Relaxed structures from a DFT study of an adlayer of CH3 on Si/Ti-terminated Ti5Si3(0001)

They can include metastable forms and reference structures, such as a clean host or a free molecule. Learned potentials proposed many of the starting structures, and made any amorphous part.

A slab (CH3Si36Ti54, net moment 1.9 μB), relaxed in rev-vdW-DF2 with the first 48 atoms held:
94
Lattice="12.894 0 0 -6.447 11.1665 0 0 0 25" pbc="T T F"
Si 6.447 0.807 6
Si 2.525 1.458 6
Si 10.369 1.458 6
Ti 0 1.858 6
Ti 4.838 2.793 6
Ti 8.056 2.793 6
Si 0 4.529 6
Si 3.922 5.18 6
Si 8.972 5.18 6
Ti 6.447 5.58 6
Ti -1.609 6.515 6
Ti 1.609 6.515 6
Si 6.447 8.251 6
Si -2.525 8.902 6
Si 2.525 8.902 6
Ti 0 9.303 6
Ti -4.838 10.237 6
Ti 4.838 10.237 6
Ti 4.298 0 7.276
Ti 8.596 0 7.276
Ti -2.149 3.722 7.276
Ti 2.149 3.722 7.276
Ti -4.298 7.444 7.276
Ti 4.298 7.444 7.276
Ti 1.609 0.929 8.552
Ti 11.285 0.929 8.552
Ti 6.447 1.864 8.552
Si 3.922 2.264 8.552
Si 8.972 2.264 8.552
Si 0 2.915 8.552
Ti 4.838 4.651 8.552
Ti 8.056 4.651 8.552
Ti 0 5.586 8.552
Si -2.525 5.987 8.552
Si 2.525 5.987 8.552
Si 6.447 6.637 8.552
Ti -1.609 8.373 8.552
Ti 1.609 8.373 8.552
Ti 6.447 9.308 8.552
Si -3.922 9.709 8.552
Si 3.922 9.709 8.552
Si 0 10.36 8.552
Ti 4.298 0 9.829
Ti 8.596 0 9.829
Ti -2.149 3.722 9.829
Ti 2.149 3.722 9.829
Ti -4.298 7.444 9.829
Ti 4.298 7.444 9.829
Ti -1.575 6.535 11.04
Ti 1.574 6.535 11.039
Ti 0 9.263 11.04
Si 6.447 0.758 11.12
Si 2.55 1.472 11.088
Si 10.343 1.473 11.089
Ti -0.001 1.827 11.087
Ti 4.863 2.808 11.08
Ti 8.031 2.808 11.079
Si 0 4.499 11.109
Si 3.879 5.205 11.121
Si 9.014 5.204 11.12
Ti 6.447 5.551 11.08
Si 6.447 8.222 11.088
Si -2.552 8.918 11.11
Si 2.551 8.917 11.109
Ti -4.866 10.254 11.085
Ti 4.865 10.253 11.087
Ti 4.259 -0.001 12.541
Ti -2.126 3.69 12.541
Ti 2.127 3.688 12.541
Ti -4.317 7.478 12.541
Ti 4.316 7.48 12.541
Ti 2.188 11.162 12.541
Ti 1.619 0.934 13.474
Ti 11.276 0.934 13.474
Ti 6.447 1.885 13.471
Ti 4.855 4.641 13.471
Ti 8.038 4.64 13.471
Ti 0 5.67 13.489
Ti -1.537 8.331 13.488
Ti 1.536 8.331 13.489
Ti 6.447 9.298 13.474
Si -2.55 5.972 13.559
Si 2.55 5.972 13.557
Si 0 10.388 13.56
Si 3.951 2.281 13.686
Si 8.944 2.28 13.682
Si 0 2.89 13.709
Si 6.447 6.604 13.686
Si -3.942 9.72 13.705
Si 3.944 9.721 13.709
C -0.001 7.444 15.038
H -0.001 6.432 15.531
H -0.877 7.95 15.53
H 0.876 7.95 15.531

A slab (CH3Si36Ti54, net moment 2.8 μB), relaxed in rev-vdW-DF2 with the first 48 atoms held:
94
Lattice="12.894 0 0 -6.447 11.1665 0 0 0 25" pbc="T T F"
Si 6.447 0.807 6
Si 2.525 1.458 6
Si 10.369 1.458 6
Ti 0 1.858 6
Ti 4.838 2.793 6
Ti 8.056 2.793 6
Si 0 4.529 6
Si 3.922 5.18 6
Si 8.972 5.18 6
Ti 6.447 5.58 6
Ti -1.609 6.515 6
Ti 1.609 6.515 6
Si 6.447 8.251 6
Si -2.525 8.902 6
Si 2.525 8.902 6
Ti 0 9.303 6
Ti -4.838 10.237 6
Ti 4.838 10.237 6
Ti 4.298 0 7.276
Ti 8.596 0 7.276
Ti -2.149 3.722 7.276
Ti 2.149 3.722 7.276
Ti -4.298 7.444 7.276
Ti 4.298 7.444 7.276
Ti 1.609 0.929 8.552
Ti 11.285 0.929 8.552
Ti 6.447 1.864 8.552
Si 3.922 2.264 8.552
Si 8.972 2.264 8.552
Si 0 2.915 8.552
Ti 4.838 4.651 8.552
Ti 8.056 4.651 8.552
Ti 0 5.586 8.552
Si -2.525 5.987 8.552
Si 2.525 5.987 8.552
Si 6.447 6.637 8.552
Ti -1.609 8.373 8.552
Ti 1.609 8.373 8.552
Ti 6.447 9.308 8.552
Si -3.922 9.709 8.552
Si 3.922 9.709 8.552
Si 0 10.36 8.552
Ti 4.298 0 9.829
Ti 8.596 0 9.829
Ti -2.149 3.722 9.829
Ti 2.149 3.722 9.829
Ti -4.298 7.444 9.829
Ti 4.298 7.444 9.829
Si 6.444 0.769 11.096
Si 2.554 1.475 11.091
Si 10.339 1.471 11.086
Ti -0.001 1.822 11.081
Ti 4.871 2.812 11.09
Ti 8.026 2.798 11.078
Si 0.004 4.488 11.093
Si 3.887 5.197 11.096
Si 8.99 5.19 11.091
Ti 6.436 5.552 11.079
Ti -1.583 6.531 11.101
Ti 1.58 6.53 11.071
Si 6.443 8.22 11.086
Si -2.559 8.926 11.094
Si 2.551 8.917 11.088
Ti -0.002 9.271 11.072
Ti -4.87 10.255 11.079
Ti 4.862 10.252 11.079
Ti 4.291 0.009 12.543
Ti 2.152 3.711 12.543
Ti 10.736 3.705 12.531
Ti 4.293 7.447 12.538
Ti 8.574 7.444 12.531
Ti 2.148 11.16 12.538
Ti 8 4.619 13.424
Ti 1.617 0.933 13.47
Ti 11.27 0.942 13.463
Ti 6.445 1.838 13.479
Ti 4.814 4.662 13.479
Ti -0.015 5.611 13.457
Ti -1.597 8.349 13.458
Ti 1.622 8.38 13.459
Ti 6.451 9.29 13.462
Si -2.555 5.969 13.626
Si 3.957 2.285 13.689
Si 8.933 2.276 13.681
Si -0.002 2.888 13.671
Si 2.483 5.998 13.664
Si 6.437 6.598 13.684
Si -3.946 9.72 13.668
Si 3.958 9.73 13.675
Si -0.011 10.316 13.666
C -1.429 6.62 15.217
H -0.428 6.179 15.487
H -1.31 7.708 15.487
H -2.108 6.228 15.991

A slab (C4H12Si36Ti54, net moment 1.3 μB), relaxed in rev-vdW-DF2 with the first 48 atoms held:
106
Lattice="12.894 0 0 -6.447 11.1665 0 0 0 25" pbc="T T F"
Si 6.447 0.807 6
Si 2.525 1.458 6
Si 10.369 1.458 6
Ti 0 1.858 6
Ti 4.838 2.793 6
Ti 8.056 2.793 6
Si 0 4.529 6
Si 3.922 5.18 6
Si 8.972 5.18 6
Ti 6.447 5.58 6
Ti -1.609 6.515 6
Ti 1.609 6.515 6
Si 6.447 8.251 6
Si -2.525 8.902 6
Si 2.525 8.902 6
Ti 0 9.303 6
Ti -4.838 10.237 6
Ti 4.838 10.237 6
Ti 4.298 0 7.276
Ti 8.596 0 7.276
Ti -2.149 3.722 7.276
Ti 2.149 3.722 7.276
Ti -4.298 7.444 7.276
Ti 4.298 7.444 7.276
Ti 1.609 0.929 8.552
Ti 11.285 0.929 8.552
Ti 6.447 1.864 8.552
Si 3.922 2.264 8.552
Si 8.972 2.264 8.552
Si 0 2.915 8.552
Ti 4.838 4.651 8.552
Ti 8.056 4.651 8.552
Ti 0 5.586 8.552
Si -2.525 5.987 8.552
Si 2.525 5.987 8.552
Si 6.447 6.637 8.552
Ti -1.609 8.373 8.552
Ti 1.609 8.373 8.552
Ti 6.447 9.308 8.552
Si -3.922 9.709 8.552
Si 3.922 9.709 8.552
Si 0 10.36 8.552
Ti 4.298 0 9.829
Ti 8.596 0 9.829
Ti -2.149 3.722 9.829
Ti 2.149 3.722 9.829
Ti -4.298 7.444 9.829
Ti 4.298 7.444 9.829
Ti 4.872 2.81 11.045
Ti 8.021 2.81 11.043
Ti 6.447 5.52 11.007
Ti -1.592 6.532 11.04
Ti 1.591 6.532 11.038
Ti -4.862 10.282 11.033
Ti 4.861 10.281 11.034
Si 6.447 0.763 11.118
Si 2.565 1.49 11.132
Si 10.327 1.49 11.132
Ti 0 1.823 11.062
Si 0 4.497 11.125
Si 3.901 5.208 11.142
Si 8.992 5.207 11.14
Si 6.447 8.254 11.054
Ti 0 9.253 11.065
Si -2.586 8.918 11.17
Si 2.584 8.917 11.168
Ti 4.308 0.014 12.54
Ti 8.587 0.011 12.54
Ti -2.147 3.732 12.54
Ti 2.148 3.73 12.539
Ti 4.511 7.4 12.577
Ti 8.382 7.398 12.576
Ti 6.447 9.485 13.428
Ti 1.543 0.896 13.494
Ti 11.352 0.895 13.492
Ti 6.448 1.943 13.487
Ti 4.965 4.613 13.483
Ti 7.927 4.611 13.482
Ti 0 5.729 13.47
Ti -1.529 8.328 13.508
Ti 1.531 8.329 13.509
Si 3.886 2.259 13.606
Si 9.01 2.258 13.602
Si 0 2.974 13.621
Si -2.607 5.997 13.56
Si 2.608 5.996 13.557
Si -3.879 9.661 13.551
Si 3.881 9.662 13.554
Si 0 10.392 13.629
Si 6.448 6.786 14.221
C 0.001 0.004 15.035
C 6.448 3.686 15.048
C 0.001 7.434 15.072
H 0.877 0.508 15.531
H 12.018 0.507 15.531
H 6.448 2.658 15.512
H 5.563 4.172 15.544
H 7.331 4.174 15.546
H 0.001 6.414 15.546
H 6.448 10.15 15.507
H -0.877 7.936 15.564
H 0.878 7.936 15.564
C 6.451 7.03 16.143
H 5.587 7.642 16.443
H 7.376 7.539 16.455
H 6.39 6.077 16.693

A slab (C4H12Si36Ti54, net moment 1.3 μB), relaxed in rev-vdW-DF2 with the first 48 atoms held:
106
Lattice="12.894 0 0 -6.447 11.1665 0 0 0 25" pbc="T T F"
Si 6.447 0.807 6
Si 2.525 1.458 6
Si 10.369 1.458 6
Ti 0 1.858 6
Ti 4.838 2.793 6
Ti 8.056 2.793 6
Si 0 4.529 6
Si 3.922 5.18 6
Si 8.972 5.18 6
Ti 6.447 5.58 6
Ti -1.609 6.515 6
Ti 1.609 6.515 6
Si 6.447 8.251 6
Si -2.525 8.902 6
Si 2.525 8.902 6
Ti 0 9.303 6
Ti -4.838 10.237 6
Ti 4.838 10.237 6
Ti 4.298 0 7.276
Ti 8.596 0 7.276
Ti -2.149 3.722 7.276
Ti 2.149 3.722 7.276
Ti -4.298 7.444 7.276
Ti 4.298 7.444 7.276
Ti 1.609 0.929 8.552
Ti 11.285 0.929 8.552
Ti 6.447 1.864 8.552
Si 3.922 2.264 8.552
Si 8.972 2.264 8.552
Si 0 2.915 8.552
Ti 4.838 4.651 8.552
Ti 8.056 4.651 8.552
Ti 0 5.586 8.552
Si -2.525 5.987 8.552
Si 2.525 5.987 8.552
Si 6.447 6.637 8.552
Ti -1.609 8.373 8.552
Ti 1.609 8.373 8.552
Ti 6.447 9.308 8.552
Si -3.922 9.709 8.552
Si 3.922 9.709 8.552
Si 0 10.36 8.552
Ti 4.298 0 9.829
Ti 8.596 0 9.829
Ti -2.149 3.722 9.829
Ti 2.149 3.722 9.829
Ti -4.298 7.444 9.829
Ti 4.298 7.444 9.829
Ti 4.871 2.81 11.045
Ti 8.021 2.81 11.043
Ti 6.447 5.519 11.007
Ti -1.592 6.532 11.04
Ti 1.591 6.532 11.038
Ti -4.862 10.282 11.033
Ti 4.861 10.281 11.034
Si 6.447 0.763 11.118
Si 2.565 1.49 11.132
Si 10.327 1.49 11.132
Ti 0 1.823 11.062
Si 0 4.497 11.125
Si 3.901 5.208 11.142
Si 8.992 5.207 11.14
Si 6.447 8.254 11.054
Ti -0.001 9.253 11.065
Si -2.586 8.918 11.17
Si 2.584 8.918 11.168
Ti 4.307 0.014 12.54
Ti 8.587 0.011 12.54
Ti -2.147 3.732 12.54
Ti 2.148 3.73 12.539
Ti 4.511 7.4 12.576
Ti 8.382 7.398 12.577
Ti 6.447 9.485 13.428
Ti 1.543 0.896 13.494
Ti 11.352 0.895 13.492
Ti 6.448 1.942 13.487
Ti 4.966 4.613 13.483
Ti 7.928 4.611 13.482
Ti 0 5.729 13.47
Ti -1.529 8.328 13.508
Ti 1.531 8.329 13.509
Si 3.886 2.259 13.606
Si 9.01 2.258 13.602
Si 0 2.974 13.621
Si -2.607 5.997 13.56
Si 2.608 5.996 13.557
Si -3.879 9.661 13.551
Si 3.881 9.662 13.554
Si 0 10.392 13.629
Si 6.448 6.786 14.222
C 0.001 0.004 15.035
C 6.448 3.686 15.048
C 0.001 7.434 15.072
H 0.877 0.508 15.531
H 12.018 0.507 15.531
H 6.448 2.658 15.512
H 5.564 4.172 15.545
H 7.332 4.173 15.545
H 0.001 6.414 15.546
H 6.448 10.149 15.507
H -0.876 7.936 15.564
H 0.879 7.936 15.564
C 6.447 7.03 16.143
H 5.564 7.615 16.445
H 7.356 7.568 16.453
H 6.419 6.075 16.694

A slab (C4H12Si36Ti54, net moment 1.3 μB), relaxed in rev-vdW-DF2 with the first 48 atoms held:
106
Lattice="12.894 0 0 -6.447 11.1665 0 0 0 25" pbc="T T F"
Si 6.447 0.807 6
Si 2.525 1.458 6
Si 10.369 1.458 6
Ti 0 1.858 6
Ti 4.838 2.793 6
Ti 8.056 2.793 6
Si 0 4.529 6
Si 3.922 5.18 6
Si 8.972 5.18 6
Ti 6.447 5.58 6
Ti -1.609 6.515 6
Ti 1.609 6.515 6
Si 6.447 8.251 6
Si -2.525 8.902 6
Si 2.525 8.902 6
Ti 0 9.303 6
Ti -4.838 10.237 6
Ti 4.838 10.237 6
Ti 4.298 0 7.276
Ti 8.596 0 7.276
Ti -2.149 3.722 7.276
Ti 2.149 3.722 7.276
Ti -4.298 7.444 7.276
Ti 4.298 7.444 7.276
Ti 1.609 0.929 8.552
Ti 11.285 0.929 8.552
Ti 6.447 1.864 8.552
Si 3.922 2.264 8.552
Si 8.972 2.264 8.552
Si 0 2.915 8.552
Ti 4.838 4.651 8.552
Ti 8.056 4.651 8.552
Ti 0 5.586 8.552
Si -2.525 5.987 8.552
Si 2.525 5.987 8.552
Si 6.447 6.637 8.552
Ti -1.609 8.373 8.552
Ti 1.609 8.373 8.552
Ti 6.447 9.308 8.552
Si -3.922 9.709 8.552
Si 3.922 9.709 8.552
Si 0 10.36 8.552
Ti 4.298 0 9.829
Ti 8.596 0 9.829
Ti -2.149 3.722 9.829
Ti 2.149 3.722 9.829
Ti -4.298 7.444 9.829
Ti 4.298 7.444 9.829
Ti 4.867 2.814 11.034
Ti -1.564 6.536 11.026
Ti -4.847 10.269 11.048
Ti 4.857 10.278 11.04
Si 6.445 0.77 11.101
Si 2.566 1.485 11.136
Si 10.332 1.487 11.118
Ti 0.002 1.817 11.055
Ti 8.018 2.822 11.066
Si 0.002 4.49 11.124
Si 3.901 5.208 11.122
Ti 1.588 6.535 11.051
Si 6.443 8.262 11.067
Si -2.542 8.919 11.105
Si 2.576 8.922 11.149
Ti 0.014 9.268 11.052
Si 9.026 5.204 11.181
Ti 6.47 5.574 11.175
Ti 8.585 0.023 12.533
Ti 2.143 3.735 12.534
Ti 10.753 3.705 12.542
Ti 8.564 7.494 12.477
Ti -2.146 11.145 12.528
Ti 4.375 7.432 12.565
Ti 6.433 1.956 13.442
Ti 6.438 9.467 13.435
Ti 1.525 0.888 13.492
Ti 11.351 0.895 13.49
Ti 4.901 4.561 13.459
Ti 0.011 5.702 13.481
Si -2.558 5.986 13.515
Ti -1.523 8.331 13.477
Ti 1.533 8.329 13.496
Si 3.868 2.224 13.561
Si 8.995 2.258 13.637
Si 0.005 2.962 13.621
Ti 8.011 4.618 13.608
Si 2.574 5.98 13.601
Si -3.899 9.695 13.625
Si 3.871 9.691 13.579
Si 0.003 10.397 13.616
Si 6.469 6.707 13.813
C 12.875 0 15.046
C 6.355 3.585 15.057
C -0.009 7.445 15.055
H 0.858 0.501 15.541
H 11.996 0.506 15.534
H 6.267 2.554 15.496
H 5.478 4.125 15.516
H -0.015 6.43 15.539
C 7.374 6.423 15.546
H -0.893 7.953 15.531
H 6.422 10.146 15.52
H 7.226 3.986 15.621
H 8.259 5.746 15.594
H 0.862 7.951 15.554
H 7.804 7.404 15.793
H 6.661 6.112 16.325

A slab (C4H12Si36Ti54, net moment 1.3 μB), relaxed in rev-vdW-DF2 with the first 48 atoms held:
106
Lattice="12.894 0 0 -6.447 11.1665 0 0 0 25" pbc="T T F"
Si 6.447 0.807 6
Si 2.525 1.458 6
Si 10.369 1.458 6
Ti 0 1.858 6
Ti 4.838 2.793 6
Ti 8.056 2.793 6
Si 0 4.529 6
Si 3.922 5.18 6
Si 8.972 5.18 6
Ti 6.447 5.58 6
Ti -1.609 6.515 6
Ti 1.609 6.515 6
Si 6.447 8.251 6
Si -2.525 8.902 6
Si 2.525 8.902 6
Ti 0 9.303 6
Ti -4.838 10.237 6
Ti 4.838 10.237 6
Ti 4.298 0 7.276
Ti 8.596 0 7.276
Ti -2.149 3.722 7.276
Ti 2.149 3.722 7.276
Ti -4.298 7.444 7.276
Ti 4.298 7.444 7.276
Ti 1.609 0.929 8.552
Ti 11.285 0.929 8.552
Ti 6.447 1.864 8.552
Si 3.922 2.264 8.552
Si 8.972 2.264 8.552
Si 0 2.915 8.552
Ti 4.838 4.651 8.552
Ti 8.056 4.651 8.552
Ti 0 5.586 8.552
Si -2.525 5.987 8.552
Si 2.525 5.987 8.552
Si 6.447 6.637 8.552
Ti -1.609 8.373 8.552
Ti 1.609 8.373 8.552
Ti 6.447 9.308 8.552
Si -3.922 9.709 8.552
Si 3.922 9.709 8.552
Si 0 10.36 8.552
Ti 4.298 0 9.829
Ti 8.596 0 9.829
Ti -2.149 3.722 9.829
Ti 2.149 3.722 9.829
Ti -4.298 7.444 9.829
Ti 4.298 7.444 9.829
Ti 8.025 2.811 11.027
Ti -1.589 6.54 11.049
Ti 1.56 6.544 11.006
Ti -0.012 9.272 11.049
Si 6.447 0.767 11.118
Si 2.554 1.48 11.124
Si 10.327 1.482 11.141
Ti -0.006 1.832 11.056
Ti 4.871 2.813 11.068
Si -0.004 4.504 11.111
Si 9.006 5.2 11.118
Ti 6.446 5.542 11.068
Si 6.442 8.215 11.124
Si -2.57 8.928 11.136
Si 2.544 8.918 11.111
Ti -4.879 10.261 11.052
Ti 4.857 10.256 11.056
Si 3.877 5.206 11.232
Ti 4.292 0.019 12.536
Ti -2.13 3.741 12.528
Ti 2.112 3.707 12.529
Ti 8.577 7.44 12.536
Ti 4.293 7.484 12.528
Ti 2.142 11.141 12.527
Ti 1.537 0.891 13.509
Ti 11.386 0.871 13.49
Ti 6.461 1.987 13.464
Si 9.034 2.228 13.525
Ti 7.956 4.577 13.466
Ti -0.016 5.691 13.482
Si 2.51 5.995 13.495
Ti -1.536 8.331 13.499
Ti 1.51 8.334 13.482
Ti 6.444 9.39 13.509
Si 3.894 2.265 13.615
Si -0.01 2.951 13.642
Si -2.575 5.972 13.609
Si 6.433 6.662 13.616
Si -3.891 9.691 13.596
Si 3.886 9.699 13.642
Si -0.012 10.41 13.609
Ti 4.791 4.679 13.936
C 6.651 3.602 15.082
C 0.001 7.444 15.052
C -6.437 11.161 15.066
H 6.69 2.569 15.529
H 7.564 4.086 15.53
H 0.006 6.427 15.535
H 0.884 7.949 15.534
H 0.89 0.499 15.552
H 12.029 0.499 15.557
H -0.871 7.947 15.552
H 6.46 10.146 15.552
H 5.821 4.081 15.655
C 4.011 5.141 15.943
H 3.074 5.709 16.024
H 3.852 4.183 16.471
H 4.781 5.718 16.488

A slab (C6H18Si36Ti54, net moment 1.4 μB), relaxed in rev-vdW-DF2 with the first 48 atoms held:
114
Lattice="12.894 0 0 -6.447 11.1665 0 0 0 25" pbc="T T F"
Si 6.447 0.807 6
Si 2.525 1.458 6
Si 10.369 1.458 6
Ti 0 1.858 6
Ti 4.838 2.793 6
Ti 8.056 2.793 6
Si 0 4.529 6
Si 3.922 5.18 6
Si 8.972 5.18 6
Ti 6.447 5.58 6
Ti -1.609 6.515 6
Ti 1.609 6.515 6
Si 6.447 8.251 6
Si -2.525 8.902 6
Si 2.525 8.902 6
Ti 0 9.303 6
Ti -4.838 10.237 6
Ti 4.838 10.237 6
Ti 4.298 0 7.276
Ti 8.596 0 7.276
Ti -2.149 3.722 7.276
Ti 2.149 3.722 7.276
Ti -4.298 7.444 7.276
Ti 4.298 7.444 7.276
Ti 1.609 0.929 8.552
Ti 11.285 0.929 8.552
Ti 6.447 1.864 8.552
Si 3.922 2.264 8.552
Si 8.972 2.264 8.552
Si 0 2.915 8.552
Ti 4.838 4.651 8.552
Ti 8.056 4.651 8.552
Ti 0 5.586 8.552
Si -2.525 5.987 8.552
Si 2.525 5.987 8.552
Si 6.447 6.637 8.552
Ti -1.609 8.373 8.552
Ti 1.609 8.373 8.552
Ti 6.447 9.308 8.552
Si -3.922 9.709 8.552
Si 3.922 9.709 8.552
Si 0 10.36 8.552
Ti 4.298 0 9.829
Ti 8.596 0 9.829
Ti -2.149 3.722 9.829
Ti 2.149 3.722 9.829
Ti -4.298 7.444 9.829
Ti 4.298 7.444 9.829
Ti 0.025 1.811 11.039
Ti 4.86 2.834 11.041
Ti 8.02 2.844 10.99
Ti 6.445 5.532 11.032
Ti -1.585 6.531 11.034
Ti -4.864 10.279 11.039
Ti 4.877 10.26 11.022
Si 6.463 0.825 11.081
Si 2.579 1.486 11.131
Si 10.364 1.466 11.052
Si 3.886 5.219 11.129
Si 9.002 5.199 11.148
Ti 1.565 6.544 11.058
Si 6.452 8.244 11.058
Si -0.017 4.471 11.154
Si -2.578 8.92 11.155
Si 2.584 8.944 11.18
Ti 0.001 9.312 11.164
Ti 4.358 0.012 12.523
Ti 2.16 3.726 12.538
Ti 8.635 0.21 12.557
Ti 10.593 3.561 12.573
Ti 4.462 7.412 12.569
Ti 8.431 7.403 12.561
Ti 11.413 0.853 13.42
Ti 6.472 2.023 13.431
Ti 6.456 9.462 13.423
Ti 1.564 0.893 13.483
Ti 4.907 4.617 13.476
Ti 7.926 4.553 13.459
Ti -0.008 5.687 13.472
Si -2.608 5.918 13.524
Ti -1.536 8.25 13.457
Ti 1.562 8.288 13.482
Si -3.846 9.659 13.549
Si 3.85 9.684 13.523
Si 3.895 2.237 13.603
Si -0.024 2.98 13.557
Si 2.594 5.983 13.588
Si 0.062 10.504 13.826
Si 6.452 6.759 14.132
Si 9.079 2.193 14.212
C 0.008 0.002 15.011
C 6.406 3.708 15.017
C -0.009 7.391 15.036
H 0.881 0.513 15.507
H 12.02 0.511 15.49
H 6.385 2.7 15.512
H 5.508 4.212 15.482
H 7.272 4.223 15.517
H -0.893 7.903 15.508
H 0.867 7.903 15.517
H 6.455 10.155 15.499
H -0.008 6.396 15.552
C 0.029 10.537 15.787
H 6.463 0.431 16.087
C 9.289 2.084 16.135
C 6.497 6.979 16.062
H -0.876 10.07 16.202
H 0.925 10.084 16.238
H 9.376 1.03 16.447
H 10.202 2.619 16.441
H 7.487 7.346 16.375
H 5.733 7.716 16.357
H 6.284 6.049 16.613
H 8.442 2.525 16.685

A slab (C6H18Si36Ti54, net moment 1.3 μB), relaxed in rev-vdW-DF2 with the first 48 atoms held:
114
Lattice="12.894 0 0 -6.447 11.1665 0 0 0 25" pbc="T T F"
Si 6.447 0.807 6
Si 2.525 1.458 6
Si 10.369 1.458 6
Ti 0 1.858 6
Ti 4.838 2.793 6
Ti 8.056 2.793 6
Si 0 4.529 6
Si 3.922 5.18 6
Si 8.972 5.18 6
Ti 6.447 5.58 6
Ti -1.609 6.515 6
Ti 1.609 6.515 6
Si 6.447 8.251 6
Si -2.525 8.902 6
Si 2.525 8.902 6
Ti 0 9.303 6
Ti -4.838 10.237 6
Ti 4.838 10.237 6
Ti 4.298 0 7.276
Ti 8.596 0 7.276
Ti -2.149 3.722 7.276
Ti 2.149 3.722 7.276
Ti -4.298 7.444 7.276
Ti 4.298 7.444 7.276
Ti 1.609 0.929 8.552
Ti 11.285 0.929 8.552
Ti 6.447 1.864 8.552
Si 3.922 2.264 8.552
Si 8.972 2.264 8.552
Si 0 2.915 8.552
Ti 4.838 4.651 8.552
Ti 8.056 4.651 8.552
Ti 0 5.586 8.552
Si -2.525 5.987 8.552
Si 2.525 5.987 8.552
Si 6.447 6.637 8.552
Ti -1.609 8.373 8.552
Ti 1.609 8.373 8.552
Ti 6.447 9.308 8.552
Si -3.922 9.709 8.552
Si 3.922 9.709 8.552
Si 0 10.36 8.552
Ti 4.298 0 9.829
Ti 8.596 0 9.829
Ti -2.149 3.722 9.829
Ti 2.149 3.722 9.829
Ti -4.298 7.444 9.829
Ti 4.298 7.444 9.829
Si 6.449 0.796 11.05
Ti 4.87 2.814 11.019
Ti -1.564 6.536 11.005
Ti -4.835 10.28 11.048
Ti 4.876 10.286 11.011
Si 10.346 1.488 11.1
Ti 0.017 1.82 11.055
Ti 8.028 2.836 11.068
Si 0.012 4.494 11.102
Si 3.931 5.197 11.068
Si 6.452 8.271 11.052
Si -2.533 8.925 11.082
Si 2.586 1.496 11.16
Si 9.038 5.21 11.187
Ti 6.491 5.577 11.162
Ti 1.604 6.548 11.168
Si 2.603 8.934 11.232
Ti 0.036 9.269 11.166
Ti 8.565 0.062 12.489
Ti 10.756 3.687 12.536
Ti 4.408 7.4 12.518
Ti 8.547 7.505 12.47
Ti -2.072 11.127 12.546
Ti 2.167 3.807 12.551
Ti 6.433 1.985 13.387
Ti 4.946 4.539 13.393
Ti -0.042 5.707 13.407
Ti -1.546 8.288 13.402
Ti 6.461 9.481 13.419
Ti 1.539 0.896 13.49
Ti 11.376 0.905 13.473
Si 3.856 2.218 13.524
Si -2.597 5.966 13.455
Si 3.899 9.709 13.477
Si 0.026 2.973 13.611
Ti 8.015 4.62 13.605
Si -3.88 9.706 13.616
Si 8.993 2.258 13.655
Ti 1.619 8.373 13.717
Si 2.616 5.986 13.791
Si 6.468 6.703 13.832
Si 0.026 10.421 13.805
C 12.881 0.004 15.039
C 6.336 3.583 15.023
C -0.21 7.333 15.04
H 0.858 0.5 15.548
H 11.995 0.507 15.518
H 6.243 2.548 15.454
H 5.45 4.122 15.467
H -0.259 6.294 15.469
H -1.133 7.825 15.457
H 6.423 10.145 15.503
H 7.203 3.982 15.596
H 8.263 5.738 15.599
C 7.376 6.416 15.563
C 2.773 6.776 15.595
C 0.824 10.193 15.595
H 0.584 7.793 15.658
H 2.738 7.884 15.699
H 1.764 9.603 15.689
H 7.805 7.396 15.816
H 7.604 0.041 15.856
H 3.812 6.547 15.874
H 6.672 6.093 16.346
H 2.079 6.331 16.323
H 0.102 9.826 16.339
